Relaxed structures from a DFT study of a free-standing 0.37 nm thick (111) film of TiN (Fm-3m); 3 atomic layers, both faces Ti-terminated

They can include metastable forms, forms that only their symmetry keeps from distorting, and reference structures, such as a clean host or a free molecule. Many lattices were held, and may come from another functional.

A film (1 N and 2 Ti atoms), relaxed in PBEsol:
3
Lattice="2.9943 0 0 1.4972 2.5932 0 0 0 17.4" pbc="T T F"
Ti 1.497 0.864 7.584
N 2.994 1.729 8.7
Ti 0 0 9.816

A film (1 N and 2 Ti atoms), relaxed in r2SCAN:
3
Lattice="2.9943 0 0 1.4972 2.5932 0 0 0 17.4" pbc="T T F"
Ti 1.497 0.864 7.556
N 2.994 1.729 8.7
Ti 0 0 9.844
